Relaxed crystal structures

Cs2SnO2Se (Cmcm), relaxed in r2SCAN+rVV10:
{"group": "Cmcm", "cell": {"a": 11.375, "b": 9.002, "c": 5.949}, "sites": [["Cs", "8g", 0.1789, 0.1678, 0.25], ["Sn", "4c", 0, 0.5602, 0.25], ["O", "8e", 0.3827, 0, 0], ["Se", "4c", 0, 0.8393, 0.25]]}

Tl2HfO3 (Cmcm), relaxed in r2SCAN+rVV10:
{"group": "Cmcm", "cell": {"a": 10.299, "b": 7.28, "c": 5.83}, "sites": [["Tl", "8g", 0.1629, 0.1251, 0.25], ["Hf", "4c", 0, 0.5871, 0.25], ["O", "8e", 0.3717, 0, 0], ["O", "4c", 0, 0.8497, 0.25]]}

CsAu3O2 (Cmcm), relaxed in r2SCAN+rVV10:
{"group": "Cmcm", "cell": {"a": 10.127, "b": 7.698, "c": 6.773}, "sites": [["Cs", "4c", 0, 0.6666, 0.25], ["Au", "4c", 0, 0.1638, 0.25], ["Au", "8e", 0.2074, 0, 0], ["O", "8g", 0.2017, 0.1472, 0.25]]}

CsAu3S2 (Cmcm), relaxed in r2SCAN+rVV10:
{"group": "Cmcm", "cell": {"a": 11.594, "b": 8.125, "c": 7.248}, "sites": [["Cs", "4c", 0, 0.6908, 0.25], ["Au", "4c", 0, 0.1891, 0.25], ["Au", "8e", 0.1985, 0, 0], ["S", "8g", 0.1985, 0.1784, 0.25]]}

CsAgAu2S2 (Cmcm), relaxed in r2SCAN+rVV10:
{"group": "Cmcm", "cell": {"a": 11.644, "b": 8.28, "c": 7.169}, "sites": [["Cs", "4c", 0, 0.6846, 0.25], ["Ag", "4c", 0, 0.1631, 0.25], ["Au", "8e", 0.1941, 0, 0], ["S", "8g", 0.2012, 0.1778, 0.25]]}

Ba2CdO3 (Cmcm), relaxed in r2SCAN+rVV10:
{"group": "Cmcm", "cell": {"a": 10.261, "b": 6.945, "c": 6.206}, "sites": [["Ba", "8g", 0.1692, 0.1634, 0.25], ["Cd", "4c", 0, 0.597, 0.25], ["O", "8e", 0.3427, 0, 0], ["O", "4c", 0, 0.9046, 0.25]]}

RbAu3S2 (Cmcm), relaxed in r2SCAN+rVV10:
{"group": "Cmcm", "cell": {"a": 10.943, "b": 8.951, "c": 7.072}, "sites": [["Rb", "4c", 0, 0.7511, 0.25], ["Au", "4c", 0, 0.1742, 0.25], ["Au", "8e", 0.2143, 0, 0], ["S", "8g", 0.2107, 0.1668, 0.25]]}

CsAu3S2 (Cmcm), relaxed in r2SCAN+rVV10:
{"group": "Cmcm", "cell": {"a": 8.117, "b": 13.581, "c": 6.94}, "sites": [["Cs", "4c", 0, 0.8329, 0.25], ["Au", "4c", 0, 0.1138, 0.25], ["Au", "8e", 0.3057, 0, 0], ["S", "8g", 0.2846, 0.1125, 0.25]]}

CsCuAu2S2 (Cmcm), relaxed in r2SCAN+rVV10:
{"group": "Cmcm", "cell": {"a": 11.305, "b": 7.878, "c": 7.109}, "sites": [["Cs", "4c", 0, 0.6545, 0.25], ["Cu", "4c", 0, 0.1584, 0.25], ["Au", "8e", 0.1736, 0, 0], ["S", "8g", 0.1868, 0.1914, 0.25]]}
